Relaxed structures: YRhPtSi2

In YRhPtSi2, one Y atom in 6 was replaced by Ca, Zr or Lu. All runs used one cell of 30 atoms, in which the atoms and the lattice relaxed.

YRhPtSi2 (Cmme), relaxed in r2SCAN:
{"group": "Cmme", "cell": {"a": 5.809, "b": 5.81, "c": 9.914}, "sites": [["Pt", "4g", 0, 0.25, 0.6294], ["Rh", "4a", 0.25, 0, 0], ["Si", "4b", 0.25, 0, 0.5], ["Si", "4g", 0, 0.25, 0.8735], ["Y", "4g", 0, 0.25, 0.2512]]}

YRhPtSi2 (Cmme), relaxed in PBEsol:
{"group": "Cmme", "cell": {"a": 5.783, "b": 5.784, "c": 9.852}, "sites": [["Pt", "4g", 0, 0.25, 0.6296], ["Rh", "4a", 0.25, 0, 0], ["Si", "4b", 0.25, 0, 0.5], ["Si", "4g", 0, 0.25, 0.8731], ["Y", "4g", 0, 0.25, 0.2512]]}

YRhPtSi2 (started in Cmme), relaxed in r2SCAN+SOC:
{"group": "P4/nmm", "origin": 2, "cell": {"a": 4.106, "c": 9.907}, "sites": [["Pt", "2c", 0.25, 0.25, 0.3707], ["Rh", "2a", 0.25, 0.75, 0], ["Si", "2b", 0.25, 0.75, 0.5], ["Si", "2c", 0.25, 0.25, 0.1268], ["Y", "2c", 0.25, 0.25, 0.7485]]}

Ca substituting for Y in YRhPtSi2 (Cmme), 1 in 6, relaxed in r2SCAN:
{"group": "Cmm2", "cell": {"a": 5.813, "b": 17.439, "c": 9.921}, "sites": [["Ca", "2a", 0, 0, 0.2484], ["Pt", "2a", 0, 0, 0.6318], ["Pt", "2b", 0, 0.5, 0.3702], ["Pt", "4e", 0, 0.1672, 0.3714], ["Pt", "4e", 0, 0.3336, 0.6296], ["Rh", "4c", 0.25, 0.25, 0.9997], ["Rh", "8f", 0.2498, 0.4161, 0.9995], ["Si", "2a", 0, 0, 0.8751], ["Si", "2b", 0, 0.5, 0.1243], ["Si", "4c", 0.25, 0.25, 0.501], ["Si", "4e", 0, 0.1676, 0.1266], ["Si", "4e", 0, 0.333, 0.8735], ["Si", "8f", 0.2493, 0.0831, 0.4999], ["Y", "2b", 0, 0.5, 0.7483], ["Y", "4e", 0, 0.167, 0.7479], ["Y", "4e", 0, 0.3337, 0.2523]]}

Ca substituting for Y in YRhPtSi2 (Cmme), 1 in 6, relaxed in PBEsol:
{"group": "Cmm2", "cell": {"a": 5.786, "b": 17.358, "c": 9.866}, "sites": [["Ca", "2a", 0, 0, 0.248], ["Pt", "2a", 0, 0, 0.632], ["Pt", "2b", 0, 0.5, 0.3698], ["Pt", "4e", 0, 0.1671, 0.3711], ["Pt", "4e", 0, 0.3336, 0.63], ["Rh", "4c", 0.25, 0.25, 0.9997], ["Rh", "8f", 0.2497, 0.4161, 0.9994], ["Si", "2a", 0, 0, 0.8747], ["Si", "2b", 0, 0.5, 0.1248], ["Si", "4c", 0.25, 0.25, 0.501], ["Si", "4e", 0, 0.1676, 0.127], ["Si", "4e", 0, 0.3329, 0.8731], ["Si", "8f", 0.2496, 0.0831, 0.5001], ["Y", "2b", 0, 0.5, 0.7486], ["Y", "4e", 0, 0.167, 0.7481], ["Y", "4e", 0, 0.3336, 0.252]]}

Ca substituting for Y in YRhPtSi2 (Cmme), 1 in 6, relaxed in r2SCAN+SOC:
{"group": "Cmm2", "cell": {"a": 5.809, "b": 17.433, "c": 9.913}, "sites": [["Ca", "2a", 0, 0, 0.2487], ["Pt", "2a", 0, 0, 0.6317], ["Pt", "2b", 0, 0.5, 0.3703], ["Pt", "4e", 0, 0.1673, 0.3715], ["Pt", "4e", 0, 0.3336, 0.6295], ["Rh", "4c", 0.25, 0.25, 0.9997], ["Rh", "8f", 0.2498, 0.4161, 0.9995], ["Si", "2a", 0, 0, 0.8749], ["Si", "2b", 0, 0.5, 0.1246], ["Si", "4c", 0.25, 0.25, 0.501], ["Si", "4e", 0, 0.1676, 0.1269], ["Si", "4e", 0, 0.333, 0.8733], ["Si", "8f", 0.2492, 0.0831, 0.4999], ["Y", "2b", 0, 0.5, 0.7481], ["Y", "4e", 0, 0.167, 0.7477], ["Y", "4e", 0, 0.3338, 0.2525]]}

Zr substituting for Y in YRhPtSi2 (Cmme), 1 in 6, relaxed in r2SCAN:
{"group": "Cmm2", "cell": {"a": 5.791, "b": 17.359, "c": 9.89}, "sites": [["Pt", "2a", 0, 0, 0.6278], ["Pt", "2b", 0, 0.5, 0.3684], ["Pt", "4e", 0, 0.1648, 0.3699], ["Pt", "4e", 0, 0.3333, 0.6283], ["Rh", "4c", 0.25, 0.25, 0.0007], ["Rh", "8f", 0.2486, 0.0826, 0.0018], ["Si", "2a", 0, 0, 0.8718], ["Si", "2b", 0, 0.5, 0.1281], ["Si", "4c", 0.25, 0.25, 0.4978], ["Si", "4e", 0, 0.1652, 0.1273], ["Si", "4e", 0, 0.3342, 0.8737], ["Si", "8f", 0.2493, 0.4175, 0.4991], ["Y", "2b", 0, 0.5, 0.7514], ["Y", "4e", 0, 0.1666, 0.7495], ["Y", "4e", 0, 0.3327, 0.2502], ["Zr", "2a", 0, 0, 0.2541]]}

Zr substituting for Y in YRhPtSi2 (Cmme), 1 in 6, relaxed in PBEsol:
{"group": "Cmm2", "cell": {"a": 5.765, "b": 17.285, "c": 9.831}, "sites": [["Pt", "2a", 0, 0, 0.6283], ["Pt", "2b", 0, 0.5, 0.3687], ["Pt", "4e", 0, 0.1651, 0.3697], ["Pt", "4e", 0, 0.3332, 0.6285], ["Rh", "4c", 0.25, 0.25, 0.0006], ["Rh", "8f", 0.2486, 0.0826, 0.0018], ["Si", "2a", 0, 0, 0.8716], ["Si", "2b", 0, 0.5, 0.1286], ["Si", "4c", 0.25, 0.25, 0.4978], ["Si", "4e", 0, 0.1654, 0.1277], ["Si", "4e", 0, 0.3342, 0.8732], ["Si", "8f", 0.2497, 0.4174, 0.4991], ["Y", "2b", 0, 0.5, 0.7516], ["Y", "4e", 0, 0.1665, 0.7496], ["Y", "4e", 0, 0.333, 0.2502], ["Zr", "2a", 0, 0, 0.2532]]}

Zr substituting for Y in YRhPtSi2 (Cmme), 1 in 6, relaxed in r2SCAN+SOC:
{"group": "Cmm2", "cell": {"a": 5.789, "b": 17.358, "c": 9.877}, "sites": [["Pt", "2a", 0, 0, 0.6275], ["Pt", "2b", 0, 0.5, 0.3686], ["Pt", "4e", 0, 0.1648, 0.37], ["Pt", "4e", 0, 0.3333, 0.6281], ["Rh", "4c", 0.25, 0.25, 0.0007], ["Rh", "8f", 0.2486, 0.0826, 0.0018], ["Si", "2a", 0, 0, 0.8714], ["Si", "2b", 0, 0.5, 0.1284], ["Si", "4c", 0.25, 0.25, 0.4978], ["Si", "4e", 0, 0.1652, 0.1275], ["Si", "4e", 0, 0.3342, 0.8734], ["Si", "8f", 0.2493, 0.4175, 0.4991], ["Y", "2b", 0, 0.5, 0.7508], ["Y", "4e", 0, 0.1666, 0.7491], ["Y", "4e", 0, 0.3327, 0.2505], ["Zr", "2a", 0, 0, 0.2553]]}

Lu substituting for Y in YRhPtSi2 (Cmme), 1 in 6, relaxed in r2SCAN:
{"group": "Cmm2", "cell": {"a": 5.796, "b": 17.384, "c": 9.923}, "sites": [["Lu", "2a", 0, 0, 0.2481], ["Pt", "2a", 0, 0, 0.6316], ["Pt", "2b", 0, 0.5, 0.369], ["Pt", "4e", 0, 0.1656, 0.3702], ["Pt", "4e", 0, 0.3336, 0.6288], ["Rh", "4c", 0.25, 0.25, 0.0002], ["Rh", "8f", 0.2497, 0.0832, 0.001], ["Si", "2a", 0, 0, 0.8742], ["Si", "2b", 0, 0.5, 0.1271], ["Si", "4c", 0.25, 0.25, 0.4992], ["Si", "4e", 0, 0.1665, 0.1271], ["Si", "4e", 0, 0.3334, 0.8733], ["Si", "8f", 0.2492, 0.0825, 0.4997], ["Y", "2b", 0, 0.5, 0.7497], ["Y", "4e", 0, 0.1668, 0.7489], ["Y", "4e", 0, 0.3332, 0.2513]]}

Lu substituting for Y in YRhPtSi2 (Cmme), 1 in 6, relaxed in PBEsol:
{"group": "Cmm2", "cell": {"a": 5.771, "b": 17.31, "c": 9.863}, "sites": [["Lu", "2a", 0, 0, 0.2484], ["Pt", "2a", 0, 0, 0.6316], ["Pt", "2b", 0, 0.5, 0.369], ["Pt", "4e", 0, 0.1656, 0.37], ["Pt", "4e", 0, 0.3335, 0.6291], ["Rh", "4c", 0.25, 0.25, 0.0001], ["Rh", "8f", 0.2498, 0.0832, 0.0009], ["Si", "2a", 0, 0, 0.8738], ["Si", "2b", 0, 0.5, 0.1273], ["Si", "4c", 0.25, 0.25, 0.4992], ["Si", "4e", 0, 0.1666, 0.1274], ["Si", "4e", 0, 0.3334, 0.8729], ["Si", "8f", 0.2494, 0.0826, 0.4998], ["Y", "2b", 0, 0.5, 0.7496], ["Y", "4e", 0, 0.1668, 0.749], ["Y", "4e", 0, 0.3332, 0.2511]]}

Lu substituting for Y in YRhPtSi2 (Cmme), 1 in 6, relaxed in r2SCAN+SOC:
{"group": "Cmm2", "cell": {"a": 5.793, "b": 17.376, "c": 9.915}, "sites": [["Lu", "2a", 0, 0, 0.2483], ["Pt", "2a", 0, 0, 0.6315], ["Pt", "2b", 0, 0.5, 0.3691], ["Pt", "4e", 0, 0.1655, 0.3703], ["Pt", "4e", 0, 0.3336, 0.6286], ["Rh", "4c", 0.25, 0.25, 0.0002], ["Rh", "8f", 0.2497, 0.0832, 0.001], ["Si", "2a", 0, 0, 0.8739], ["Si", "2b", 0, 0.5, 0.1274], ["Si", "4c", 0.25, 0.25, 0.4992], ["Si", "4e", 0, 0.1665, 0.1274], ["Si", "4e", 0, 0.3334, 0.873], ["Si", "8f", 0.2492, 0.0825, 0.4997], ["Y", "2b", 0, 0.5, 0.7495], ["Y", "4e", 0, 0.1668, 0.7486], ["Y", "4e", 0, 0.3332, 0.2515]]}
